Relaxed structures from a DFT study of the aqueous equilibrium [Zr(O2)(OH)2(H2O)2] ⇌ [Zr(O2)(OH)3(H2O)]⁻ + H⁺; ligand, in any protonation state: peroxide

They can include metastable forms and fragments. Learned potentials proposed many of the starting structures.

A dissolved species (8 H, 7 O and 1 Zr atoms, singlet), relaxed in B3LYP-D4 in a continuum of water:
16
pbc="F F F"
Zr 0.622 -0.106 -0.589
O -1.003 2.125 0.878
O 0.195 1.828 0.128
O -1.699 -0.082 -0.383
O 0.607 0.389 -2.536
O 0.444 -0.545 1.746
O 2.615 -0.041 -0.298
O 0.313 -2.093 -0.72
H -0.474 -2.598 -0.474
H 3.086 -0.23 0.525
H -1.278 2.981 0.504
H 0.558 -0.228 -3.279
H -1.897 0.706 0.175
H 0.061 -1.396 2.014
H -2.142 -0.84 0.028
H -0.007 0.129 2.281

A dissolved species (6 H, 6 O and 1 Zr atoms, singlet), relaxed in B3LYP-D4 in a continuum of water:
13
pbc="F F F"
Zr 0.225 -0.32 -0.299
O 1.65 -1.613 -0.951
O 0.53 -1.495 -1.927
O 1.657 -0.135 1.51
O 0.763 1.582 -0.674
O -1.716 0.221 -1.438
O -1.018 -1.22 1.003
H -1.806 1.136 -1.754
H -1.537 -0.788 1.696
H 1.348 -0.488 2.36
H 0.439 2.373 -0.219
H 2.019 0.747 1.694
H -2.554 0 -1

A dissolved species (10 H, 8 O and 1 Zr atoms, singlet), relaxed in B3LYP-D4 in a continuum of water:
19
pbc="F F F"
Zr 0.222 -0.256 -0.379
O -0.229 -1.142 1.544
O -0.136 -0.343 2.756
O -0.099 1.593 1.031
O -2.2 0.007 -0.193
O 1.671 -0.798 -2.38
O -0.159 1.165 -1.802
O -0.338 -2.115 -0.981
O 2.181 -0.107 0.169
H -2.531 -0.371 0.638
H 2.43 -0.004 1.099
H 0.629 2.234 1.013
H 1.458 -0.157 -3.079
H -0.817 1.865 -1.686
H -0.996 -0.504 3.181
H -1.061 -2.6 -0.559
H -2.505 0.929 -0.195
H -0.099 1.186 1.934
H 2.579 -0.582 -2.11

A dissolved species (8 H, 7 O and 1 Zr atoms, singlet), relaxed in B3LYP-D4 in a continuum of water:
16
pbc="F F F"
Zr -0.586 0.094 -0.319
O -2.433 -0.469 -0.962
O -1.92 0.693 -1.735
O 0.646 -1.253 -1.281
O 0.543 1.871 -1.303
O 1.607 0.172 0.866
O -1.013 1.252 1.296
O -0.964 -1.713 1.151
H 0.355 -1.66 -2.111
H 0.42 1.991 -2.259
H 1.502 1.907 -1.149
H 2.165 -0.599 0.673
H 1.559 0.225 1.834
H -0.554 1.424 2.128
H -0.334 -2.448 1.074
H -0.993 -1.487 2.096

A dissolved species (8 H, 7 O and 1 Zr atoms, singlet), relaxed in B3LYP-D4 in a continuum of water:
16
pbc="F F F"
Zr -0.219 -0.324 0.409
O -1.065 -1.378 -1.599
O 0.354 -1.042 -1.493
O -0.442 1.619 -0.992
O -2.151 0.013 0.901
O 0.004 -2.103 1.32
O 0.445 0.927 1.888
O 2.202 -0.074 0.137
H -1.418 -0.71 -2.217
H 0.279 1.784 -1.621
H -0.6 2.465 -0.543
H -2.917 -0.229 0.361
H 0.559 -2.849 1.051
H -0.183 1.257 2.549
H 2.562 0.697 0.603
H 2.589 -0.054 -0.753

A dissolved species (6 H, 6 O and 1 Zr atoms, singlet), relaxed in B3LYP-D4 in a continuum of water:
13
pbc="F F F"
Zr 0.256 -0.58 -0.063
O 1.71 1.215 -0.481
O 1.121 0.505 -1.624
O 0.064 -0.169 1.887
O -1.277 1.235 -0.246
O -1.27 -1.729 -0.677
O 1.662 -1.999 0.021
H -2.192 -1.442 -0.737
H 2.046 -2.423 0.801
H -2.017 1.252 0.383
H 1.26 2.082 -0.487
H 0.304 0.649 2.343
H -1.667 1.403 -1.119

A dissolved species with 12 outer waters (30 H, 18 O and 1 Zr atoms, singlet), relaxed in B3LYP-D4 in a continuum of water:
49
pbc="F F F"
Zr -0.924 0.401 -0.749
O 0.588 -0.746 -1.516
O -0.365 -0.327 -2.569
O 0.216 0.267 1.174
O -0.529 2.396 -0.465
O -2.651 1.225 -1.979
O -2.314 -0.755 0.197
H -2.744 2.212 -1.994
H -2.618 -0.385 1.064
H 0.512 -0.591 1.582
H 0.32 2.628 -0.036
H 0.92 0.956 1.297
H -3.528 0.812 -1.773
O 4.151 1.559 -0.064
H 4.868 1.369 0.559
H 3.876 0.674 -0.425
O 2.79 -3.016 0.384
H 2.273 -2.702 1.157
H 2.077 -3.319 -0.228
O 0.544 -3.462 -1.215
H 0.538 -2.493 -1.409
H -0.133 -3.544 -0.511
O -1.291 -3.155 0.902
H -1.982 -3.733 1.258
H -1.743 -2.307 0.635
O 3.272 -0.77 -1.139
H 2.337 -0.617 -1.416
H 3.203 -1.556 -0.54
O 1.865 2.368 1.121
H 2.746 2.122 0.729
H 2.057 2.884 1.917
O -2.305 2.993 1.605
H -1.65 2.832 0.883
H -1.825 3.513 2.267
O -4.646 -0.417 -1.193
H -3.889 -0.688 -0.614
H -5.321 -0.079 -0.585
O -2.265 3.899 -1.872
H -1.528 3.543 -1.313
H -2.823 4.405 -1.262
O -3.103 0.523 2.513
H -2.537 0.272 3.258
H -2.795 1.426 2.249
O 4.753 -1.412 -3.38
H 4.24 -1.181 -2.568
H 5.656 -1.117 -3.19
O 0.848 -2.119 2.21
H 0.052 -2.602 1.866
H 0.806 -2.185 3.176

A dissolved species with 12 outer waters (30 H, 18 O and 1 Zr atoms, singlet), relaxed in B3LYP-D4 in a continuum of water:
49
pbc="F F F"
Zr -1.577 -0.129 0.296
O -0.649 -1.926 0.658
O -1.442 -1.972 -0.588
O -0.706 0.299 2.293
O -0.314 1.245 -0.505
O -2.847 0.206 -1.599
O -3.361 0.314 1.179
H -2.287 0.517 -2.347
H -3.428 0.38 2.142
H -0.09 -0.33 2.77
H -0.377 2.193 -0.235
H -0.416 1.22 2.527
H -3.562 0.878 -1.456
O 2.319 0.66 -0.008
H 1.381 0.905 -0.207
H 2.291 -0.326 0.025
O 0.859 -1.355 3.64
H 1.003 -1.045 4.547
H 1.763 -1.536 3.276
O -0.681 0.903 -3.142
H -0.466 1.639 -3.734
H -0.401 1.172 -2.227
O -4.797 1.786 -0.569
H -4.382 1.356 0.222
H -4.576 2.726 -0.494
O 2.009 -2.089 0.114
H 1.028 -2.073 0.256
H 2.163 -2.407 -0.807
O 3.261 -1.963 2.502
H 3.876 -1.214 2.467
H 2.91 -2.05 1.581
O 0.336 2.719 2.829
H 0.235 3.123 3.704
H 1.272 2.377 2.78
O 2.32 -2.813 -2.529
H 2.99 -2.253 -2.95
H 1.449 -2.413 -2.786
O 2.741 1.565 2.502
H 2.609 1.2 1.583
H 2.72 0.785 3.079
O -0.474 3.823 0.459
H -0.149 3.561 1.353
H 0.197 4.431 0.113
O -0.166 -1.817 -2.978
H -0.578 -1.911 -2.08
H -0.248 -0.858 -3.176
O -1.639 -3.264 -4.808
H -1.016 -3.494 -5.512
H -1.103 -2.743 -4.161

A dissolved species with 12 outer waters (32 H, 19 O and 1 Zr atoms, singlet), relaxed in B3LYP-D4 in a continuum of water:
52
pbc="F F F"
Zr 1.167 0.381 0.116
O -0.859 2.725 0.752
O 0.532 2.346 0.672
O -1.125 0.282 -0.11
O 1.458 0.83 -1.829
O 0.582 -0.209 2.295
O 3.005 0.654 0.815
O 1.09 -1.662 -0.222
H 0.743 -1.985 -1.082
H 3.283 0.89 1.728
H -0.983 3.303 -0.065
H 1.826 0.204 -2.492
H -1.427 1.171 0.203
H 0.26 -1.134 2.375
H -1.66 -0.407 0.372
H -0.102 0.377 2.714
O -0.492 2.065 -3.204
H -1.187 1.39 -3.278
H 0.238 1.609 -2.699
O -0.209 -2.799 1.766
H 0.104 -3.675 2.033
H 0.325 -2.521 0.963
O 1.398 3.144 3.108
H 1.122 2.881 2.19
H 0.672 2.814 3.662
O 0.11 -2.37 -2.757
H -0.675 -1.759 -2.792
H -0.217 -3.247 -3.004
O -2.538 -1.69 1.02
H -3.084 -1.461 1.787
H -1.79 -2.24 1.37
O -1.096 4.073 -1.494
H -0.936 3.353 -2.163
H -1.994 4.393 -1.667
O -1.93 -0.587 -2.633
H -2.68 -1.154 -2.336
H -1.622 -0.178 -1.794
O -1.195 1.585 3.279
H -1.314 2.1 2.454
H -2.08 1.274 3.521
O 3.599 1.542 3.399
H 2.799 2.128 3.383
H 3.399 0.864 4.062
O 3.426 -2.968 0.31
H 2.578 -2.499 0.1
H 3.223 -3.906 0.184
O 2.335 -1.077 -3.665
H 2.224 -0.79 -4.584
H 1.538 -1.625 -3.469
O -3.755 -2.285 -1.416
H -3.397 -2.13 -0.512
H -4.686 -2.022 -1.367

A dissolved species with 12 outer waters (32 H, 19 O and 1 Zr atoms, singlet), relaxed in B3LYP-D4 in a continuum of water:
52
pbc="F F F"
Zr -0.345 0.526 -0.455
O -1.525 2.436 1.758
O -1.093 2.344 0.38
O -2.633 0.148 -0.685
O -0.321 1.381 -2.262
O -0.738 -0.061 1.702
O 1.633 0.714 -0.014
O -0.297 -1.479 -0.858
H -1.082 -2.048 -0.817
H 2.012 0.217 0.749
H -0.767 2.947 2.165
H -0.993 1.937 -2.723
H -3.216 0.756 -0.206
H -1.189 -0.902 1.979
H -2.931 -0.779 -0.467
H -1.183 0.712 2.121
O -1.849 -2.42 2.334
H -2.351 -2.491 3.16
H -1.133 -3.113 2.381
O 0.606 3.776 2.65
H 0.983 3.391 3.455
H 1.276 3.597 1.937
O -3.031 -2.413 -0.112
H -3.881 -2.873 -0.172
H -2.722 -2.512 0.822
O -2.241 2.993 -3.414
H -2.529 3.376 -2.546
H -2.993 2.463 -3.719
O 3.512 -2.958 -1.495
H 4.425 -3.048 -1.184
H 3.413 -1.998 -1.737
O -2.728 3.989 -0.927
H -2.132 3.371 -0.416
H -3.618 3.835 -0.574
O 1.587 -2.854 0.466
H 2.305 -3.017 -0.191
H 0.892 -2.344 -0.037
O 1.191 0.038 -4.066
H 0.59 0.523 -3.44
H 0.723 -0.785 -4.274
O 3.13 -0.336 -2.099
H 2.501 -0.261 -2.854
H 2.629 0.055 -1.342
O 2.638 -0.885 2.019
H 2.257 -1.662 1.533
H 2.082 -0.785 2.805
O 0.133 -4.246 2.269
H 0.747 -3.827 1.614
H 0.639 -4.3 3.094
O 2.29 3.267 0.579
H 3.237 3.282 0.784
H 2.09 2.324 0.329

A dissolved species (7 H, 7 O and 1 Zr atoms, charge -1, singlet), relaxed in B3LYP-D4 in a continuum of water:
15
pbc="F F F"
Zr 0.015 0.545 0.479
O -0.285 1.78 2.098
O -0.736 0.394 2.406
O 0.582 -0.452 -1.741
O 1.868 -0.304 0.857
O -1.815 0.63 -0.492
O 0.803 2.234 -0.443
O -0.597 -1.841 0.602
H -2.305 -0.132 -0.828
H -1.529 -1.978 0.839
H 0.843 3.081 0.024
H 1.521 -0.376 -1.973
H 2.027 -1.255 0.918
H -0.493 -2.272 -0.262
H 0.1 -0.053 -2.484

A dissolved species (5 H, 6 O and 1 Zr atoms, charge -1, singlet), relaxed in B3LYP-D4 in a continuum of water:
12
pbc="F F F"
Zr 0.043 0.323 0.099
O -1.712 1.392 0.112
O -0.561 2.234 0.548
O 0.595 -0.063 -1.846
O -1.516 -1.369 -0.635
O 1.943 0.966 0.603
O 0.019 -1.056 1.627
H 1.354 0.425 -2.196
H -1.324 -1.703 -1.526
H -1.527 -2.152 -0.061
H 2.111 1.877 0.877
H 0.575 -0.873 2.398

A dissolved species (3 H, 5 O and 1 Zr atoms, charge -1, singlet), relaxed in B3LYP-D4 in a continuum of water:
9
pbc="F F F"
Zr 0.082 0.105 -0.12
O 1.518 1.148 0.92
O 0.729 0.243 1.823
O -1.034 1.537 -0.999
O 1.119 -0.867 -1.55
O -1.299 -1.278 0.48
H -1.518 2.238 -0.539
H 1.805 -1.534 -1.402
H -1.401 -1.594 1.388

A dissolved species (5 H, 6 O and 1 Zr atoms, charge -1, singlet), relaxed in B3LYP-D4 in a continuum of water:
12
pbc="F F F"
Zr -0.102 -0.483 -0.329
O -2.158 -0.322 -0.213
O -1.574 -0.786 1.092
O 1.463 -0.715 0.983
O -0.178 1.748 0.659
O 0.302 0.696 -1.956
O 0.139 -2.257 -1.288
H 1.468 -0.442 1.91
H -0.295 1.755 1.623
H 0.602 2.301 0.493
H -0.007 1.595 -2.132
H 0.34 -3.091 -0.841

A dissolved species (9 H, 8 O and 1 Zr atoms, charge -1, singlet), relaxed in B3LYP-D4 in a continuum of water:
18
pbc="F F F"
Zr 0.225 0.186 -0.528
O -1.694 1.239 -0.419
O -2.717 0.504 0.329
O 0.254 1.586 -2.055
O -0.591 0.004 1.905
O -1.192 -1.375 -0.657
O 1.499 1.308 0.677
O 1.33 -1.662 0.782
O 1.57 -0.745 -1.8
H -0.481 2.216 -2.078
H -2.505 -0.42 0.02
H 2.295 -1.566 0.816
H -1.007 -2.256 -0.304
H -1.534 0.227 1.739
H 1.664 -0.415 -2.704
H 2.067 1.948 0.225
H -0.212 0.778 2.352
H 1.03 -1.558 1.7

A dissolved species (5 H, 6 O and 1 Zr atoms, charge -1, singlet), relaxed in B3LYP-D4 in a continuum of water:
12
pbc="F F F"
Zr 0.135 0.011 0.015
O -1.506 1.375 -1.129
O -1.742 0.987 0.266
O -0.231 -0.386 2.012
O -0.522 -1.271 -1.444
O 1.809 -1.138 0.365
O 1.244 1.662 -0.461
H -0.18 -2.176 -1.452
H -1.043 -0.012 2.385
H 2.15 1.72 -0.125
H 2.006 -1.58 1.201
H -2.121 0.808 -1.632

A dissolved species (7 H, 7 O and 1 Zr atoms, charge -1, singlet), relaxed in B3LYP-D4 in a continuum of water:
15
pbc="F F F"
Zr -0.292 0.182 -0.653
O 2.081 1.141 1.099
O 1.734 0.773 -0.267
O -0.506 1.186 1.197
O -2.01 -0.898 -0.41
O 0.546 -1.631 0.707
O -1.028 1.695 -1.797
O 0.53 -0.81 -2.249
H 1.289 -1.34 1.262
H -1.561 2.413 -1.429
H -1.086 0.831 1.884
H 1.415 -1.179 -2.371
H -2.189 -1.597 0.232
H -0.088 -2.038 1.318
H 1.165 1.27 1.475

A dissolved species (5 H, 6 O and 1 Zr atoms, charge -1, singlet), relaxed in B3LYP-D4 in a continuum of water:
12
pbc="F F F"
Zr -0.087 -0.185 0.436
O 1.307 0.489 1.787
O 0.34 1.588 1.446
O 0.888 -1.73 -0.554
O 1.311 0.875 -1.23
O -1.629 0.643 -0.623
O -1.216 -1.307 1.689
H -1.851 1.58 -0.696
H -2.173 -1.43 1.626
H 1.031 1.755 -1.527
H 0.637 -2.634 -0.315
H 1.442 0.357 -2.04

A dissolved species (3 H, 5 O and 1 Zr atoms, charge -1, singlet), relaxed in B3LYP-D4 in a continuum of water:
9
pbc="F F F"
Zr -0.177 0.014 0.344
O -1.067 0.082 2.186
O -1.205 -1.284 1.58
O -0.084 -1.56 -0.977
O 1.757 0.42 0.745
O -1.182 1.446 -0.669
H 2.481 0.392 0.104
H 0.349 -1.367 -1.823
H -0.872 1.857 -1.489

A dissolved species (7 H, 7 O and 1 Zr atoms, charge -1, singlet), relaxed in B3LYP-D4 in a continuum of water:
15
pbc="F F F"
Zr -0.348 0.239 -0.57
O 2.129 1.127 1.02
O 1.645 1 -0.348
O -0.468 1.096 1.353
O -1.977 -0.917 -0.024
O 0.851 -1.521 0.626
O -1.199 1.74 -1.636
O 0.191 -0.845 -2.207
H 1.583 -1.095 1.107
H -1.611 2.522 -1.244
H -0.921 0.658 2.087
H 0.765 -1.605 -2.363
H -2.224 -1.651 -0.605
H 0.325 -1.97 1.307
H 1.259 1.222 1.497

A dissolved species (3 H, 5 O and 1 Zr atoms, charge -1, singlet), relaxed in B3LYP-D4 in a continuum of water:
9
pbc="F F F"
Zr 0.107 0.163 0.221
O -0.328 2.175 0.086
O 0.496 1.858 1.301
O -0.928 -0.96 1.55
O -0.865 -0.183 -1.527
O 1.994 -0.459 -0.182
H -1.372 -1.793 1.332
H 2.195 -1.264 -0.68
H -1.299 0.463 -2.101

A dissolved species (7 H, 7 O and 1 Zr atoms, charge -1, singlet), relaxed in B3LYP-D4 in a continuum of water:
15
pbc="F F F"
Zr -0.622 0.323 -0.083
O 1.872 -0.233 0.197
O 2.029 -1.21 1.249
O -2.603 0.71 -0.116
O 0.216 1.682 -1.417
O -0.47 -1.024 -1.651
O -0.152 1.519 1.504
O -0.514 -1.379 1.209
H 2.153 -0.719 -0.601
H -3.208 0.358 -0.783
H 0.506 2.533 -1.06
H -0.118 -0.769 -2.514
H 0.669 1.882 1.858
H -0.801 -2.221 0.826
H 1.043 -1.451 1.382

A dissolved species (7 H, 7 O and 1 Zr atoms, charge -1, singlet), relaxed in B3LYP-D4 in a continuum of water:
15
pbc="F F F"
Zr 0.436 -0.09 -0.003
O 1.309 -1.889 -0.521
O 1.331 -1.682 0.96
O 2.083 1.103 -0.186
O -0.764 2.067 -0.275
O -1.697 -1.343 0.188
O -0.241 0.509 1.901
O -0.279 -0.01 -1.983
H -0.141 -0.106 2.641
H -1.837 -2.015 -0.498
H -0.596 2.709 0.434
H 2.992 0.805 -0.045
H -0.188 -0.794 -2.542
H -1.83 -1.803 1.032
H -0.579 2.538 -1.103

A dissolved species with 12 outer waters (29 H, 18 O and 1 Zr atoms, charge -1, singlet), relaxed in B3LYP-D4 in a continuum of water:
48
pbc="F F F"
Zr 0.506 0.827 0.303
O -1.26 1.701 -0.326
O -0.182 2.701 -0.174
O 1.507 -0.178 -1.172
O -0.891 -0.98 0.22
O 2.318 1.885 0.71
O 0.524 0.254 2.292
H 2.426 0.107 -1.335
H -1.562 -1.041 -0.509
H -0.496 -1.885 0.297
H 2.282 2.84 0.554
H 1.185 0.7 2.856
O 4.166 1.013 -0.977
H 3.546 1.366 -0.271
H 4.783 0.427 -0.513
O 5.353 3.058 -2.388
H 4.957 2.331 -1.849
H 5.978 3.494 -1.789
O -1.088 -2.304 -3.749
H -1.51 -3.123 -4.049
H -1.716 -1.917 -3.092
O -1.869 0.001 3.479
H -0.965 0.054 3.061
H -2.177 -0.898 3.296
O -5.172 1.367 0.2
H -4.433 1.495 0.853
H -5.485 0.462 0.348
O -3.011 1.88 1.759
H -2.69 1.197 2.394
H -2.346 1.854 1.025
O 2.836 1.654 3.332
H 3.528 0.987 3.458
H 2.758 1.762 2.343
O -3.406 1.391 -1.965
H -2.59 1.661 -1.48
H -4.107 1.414 -1.271
O 0.295 -3.43 0.201
H -0.284 -4.205 0.155
H 0.641 -3.277 -0.724
O -2.679 -1.193 -1.798
H -3.015 -0.263 -1.934
H -3.455 -1.721 -1.556
O 1.196 -2.644 -2.189
H 0.409 -2.576 -2.778
H 1.33 -1.717 -1.848
O 1.54 -2.326 2.478
H 1.156 -2.789 1.706
H 1.168 -1.415 2.415

A dissolved species with 12 outer waters (29 H, 18 O and 1 Zr atoms, charge -1, singlet), relaxed in B3LYP-D4 in a continuum of water:
48
pbc="F F F"
Zr -0.432 0.256 0.547
O -2.075 1.383 -0.009
O -0.983 2.251 0.483
O 0.6 -0.552 -1.071
O -1.911 -1.4 0.007
O 1.439 1.056 1.14
O -0.659 -0.614 2.374
H 1.48 -0.144 -1.221
H -2.364 -1.399 -0.877
H -1.609 -2.341 0.153
H 1.431 1.958 1.49
H -0.163 -0.257 3.143
O -0.345 -3.216 2.951
H -0.457 -2.245 2.743
H 0.593 -3.317 3.171
O -1.685 3.056 2.995
H -1.448 2.787 2.072
H -2.273 3.817 2.886
O -2.212 1.841 -2.737
H -1.692 1.096 -3.106
H -2.235 1.649 -1.768
O 1.167 -3.181 -1.181
H 1.066 -3.448 -2.107
H 0.958 -2.205 -1.167
O -0.994 -3.894 0.369
H -0.183 -3.756 -0.178
H -0.698 -3.779 1.304
O 2.977 -0.331 2.807
H 2.429 0.159 2.127
H 2.975 -1.255 2.513
O 3.075 0.876 -1.029
H 2.579 1.04 -0.187
H 2.827 1.629 -1.614
O -0.231 3.575 -1.788
H -0.399 3.17 -0.901
H -0.887 3.098 -2.344
O 2.235 2.923 -2.709
H 2.763 3.734 -2.669
H 1.337 3.183 -2.367
O 0.93 0.163 4.577
H 0.845 -0.526 5.253
H 1.74 -0.079 4.063
O -3.051 -1.479 -2.448
H -2.238 -1.202 -2.938
H -3.19 -2.407 -2.687
O -0.719 -0.45 -3.386
H -0.152 -0.717 -4.123
H -0.164 -0.509 -2.555

A dissolved species with 12 outer waters (29 H, 18 O and 1 Zr atoms, charge -1, singlet), relaxed in B3LYP-D4 in a continuum of water:
48
pbc="F F F"
Zr 0.63 -0.811 -0.713
O -1.058 0.316 -1.914
O -1.222 0.149 -0.472
O 0.489 -0.832 1.355
O -0.071 -2.454 -1.707
O 2.437 -1.838 -0.303
O 1.738 0.695 -1.544
H 0.583 -3.15 -1.91
H -0.231 -0.341 1.804
H 2.659 0.787 -1.244
H 2.475 -2.297 0.556
H -1.879 -0.162 -2.283
O -1.304 0.881 2.806
H -1.952 1.237 2.164
H -0.605 1.572 2.831
O 4.18 0.178 -0.009
H 3.65 -0.66 -0.127
H 5.112 -0.084 -0.039
O 0.766 2.769 2.578
H 1.042 3.331 3.317
H 1.518 2.139 2.418
O -3.292 -0.77 -2.632
H -3.882 -0.204 -2.079
H -3.22 -1.644 -2.176
O 0.222 2.916 -1.899
H -0.563 2.396 -2.146
H 0.886 2.195 -1.739
O -0.751 3.918 0.504
H -0.35 3.592 -0.337
H -0.18 3.548 1.213
O 2.425 -3.908 -2.044
H 2.535 -3.167 -1.387
H 2.548 -4.719 -1.53
O -4.752 1.101 -1.173
H -5.492 0.784 -0.634
H -4.127 1.515 -0.531
O -2.787 1.992 0.584
H -2.218 2.797 0.559
H -2.207 1.306 0.154
O -2.639 -3.179 -1.501
H -2.839 -3.258 -0.556
H -1.665 -2.962 -1.543
O 1.908 -2.816 2.45
H 2.535 -2.412 3.068
H 1.315 -2.069 2.166
O 2.557 0.775 2.214
H 3.232 0.7 1.506
H 1.846 0.148 1.925

A dissolved species with 12 outer waters (29 H, 18 O and 1 Zr atoms, charge -1, singlet), relaxed in B3LYP-D4 in a continuum of water:
48
pbc="F F F"
Zr 0.03 -0.511 0.803
O -1.213 0.655 -0.755
O -1.897 0.309 0.494
O -0.672 -0.702 2.716
O -0.123 -2.043 -0.578
O 1.69 -1.575 1.595
O 1.254 1.123 0.538
H 0.484 -2.797 -0.434
H -1.343 -0.087 3.082
H 2.156 1.035 0.908
H 1.635 -1.821 2.537
H -1.759 0.165 -1.466
O 0.896 -2.029 4.385
H 1.329 -1.395 4.976
H 0.239 -1.487 3.859
O -2.335 1.269 3.921
H -2.348 1.899 3.157
H -3.264 1.038 4.067
O -2.719 -0.527 -2.499
H -2.759 -1.45 -2.148
H -2.198 -0.595 -3.337
O -1.039 -0.656 -4.672
H -1.117 -1.46 -5.207
H -0.257 -0.812 -4.076
O 0.199 3.643 0.826
H 0.103 3.89 -0.12
H 0.609 2.743 0.783
O 1.551 1.655 -2.074
H 1.488 1.469 -1.093
H 2.485 1.858 -2.236
O 1.958 -3.847 0.23
H 1.977 -3.014 0.783
H 2.707 -3.763 -0.378
O -2.31 2.751 1.611
H -2.244 1.875 1.156
H -1.442 3.171 1.396
O 3.762 0.135 1.486
H 3.067 -0.576 1.575
H 4.009 0.358 2.395
O 0.037 3.98 -1.973
H 0.599 3.18 -2.112
H 0.559 4.716 -2.328
O -2.531 -2.972 -1.279
H -1.613 -2.694 -1
H -2.4 -3.72 -1.88
O 0.98 -0.97 -2.901
H 1.207 -0.049 -2.64
H 0.572 -1.363 -2.091

A dissolved species with 12 outer waters (31 H, 19 O and 1 Zr atoms, charge -1, singlet), relaxed in B3LYP-D4 in a continuum of water:
51
pbc="F F F"
Zr -1.112 -0.297 0.705
O -3.164 -0.231 0.39
O -2.626 1.071 0.861
O -0.726 -0.353 -1.375
O -1.597 -2.631 0.441
O 0.131 1.389 0.92
O -0.942 -0.911 2.678
H 0.199 -0.262 -1.675
H -1.519 -2.911 -0.5
H -0.957 -3.176 0.957
H -0.175 2.21 0.476
H -0.673 -1.811 2.913
O 1.177 -1.467 0.606
H 1.298 -1.938 -0.257
H 1.854 -0.748 0.579
O -1.162 -2.781 -2.256
H -1.097 -1.798 -2.055
H -1.796 -2.881 -2.981
O -0.348 0.53 4.847
H 0.128 -0.069 5.44
H -0.589 -0.029 4.052
O 2.619 0.831 0.243
H 1.696 1.146 0.482
H 3.18 1.117 0.998
O 3.796 1.697 2.639
H 2.871 1.859 2.968
H 4.124 0.954 3.166
O 0.678 2.103 -3.822
H -0.254 2.055 -3.512
H 0.638 1.902 -4.769
O 1.631 -2.619 -1.874
H 0.717 -2.829 -2.158
H 1.792 -1.717 -2.227
O 2.016 0.103 -2.408
H 2.349 0.482 -1.567
H 1.6 0.841 -2.91
O 1.202 2.213 3.258
H 0.785 1.927 2.4
H 0.741 1.66 3.93
O -1.737 1.825 -2.479
H -2.702 1.647 -2.448
H -1.357 0.996 -2.058
O 0.391 -3.632 2.075
H 0.923 -2.913 1.663
H 0.879 -4.452 1.905
O -4.272 0.778 -1.862
H -4.515 0.056 -2.46
H -3.884 0.329 -1.062
O -0.853 3.598 -0.578
H -0.154 4.121 -0.997
H -1.203 3.016 -1.299

A dissolved species with 12 outer waters (31 H, 19 O and 1 Zr atoms, charge -1, singlet), relaxed in B3LYP-D4 in a continuum of water:
51
pbc="F F F"
Zr 0.423 -0.127 0.825
O -1.59 0.318 1.08
O -0.745 1.166 1.941
O 0.773 0.911 -0.986
O -0.56 -1.536 -0.835
O 2.003 0.846 1.787
O 0.371 -1.835 2.011
H 1.195 1.795 -0.919
H -0.099 -1.513 -1.698
H -0.608 -2.478 -0.538
H 1.83 1.705 2.199
H 1.201 -2.23 2.339
O 2.517 -1.405 0.064
H 2.425 -2.039 -0.697
H 3.205 -0.779 -0.207
O 2.231 -3.037 -2.072
H 1.857 -2.302 -2.612
H 3.079 -3.256 -2.487
O -3.452 -1.649 1.593
H -2.739 -0.972 1.602
H -3.799 -1.579 0.678
O -0.612 3.724 1.001
H -1.48 3.908 0.575
H -0.686 2.79 1.328
O -4.238 -1.142 -1.107
H -3.886 -0.218 -1.069
H -3.59 -1.626 -1.642
O -0.649 -3.84 0.571
H 0.071 -4.462 0.39
H -0.262 -3.171 1.209
O 1.568 3.6 -0.624
H 1.404 4.118 -1.426
H 0.751 3.715 -0.071
O -1.206 1.672 -2.668
H -1.048 2.613 -2.836
H -0.48 1.399 -2.042
O -3.163 1.393 -0.789
H -2.574 1.073 -0.052
H -2.533 1.5 -1.545
O -3.109 4.078 -0.219
H -3.796 4.311 0.424
H -3.246 3.115 -0.406
O 3.54 -0.312 3.644
H 4.436 0.033 3.522
H 2.989 0.138 2.939
O 3.14 -2.777 2.442
H 3.364 -1.975 2.969
H 3.044 -2.412 1.536
O 1.079 -0.771 -3.013
H 0.593 -0.439 -3.781
H 1.065 -0.039 -2.33
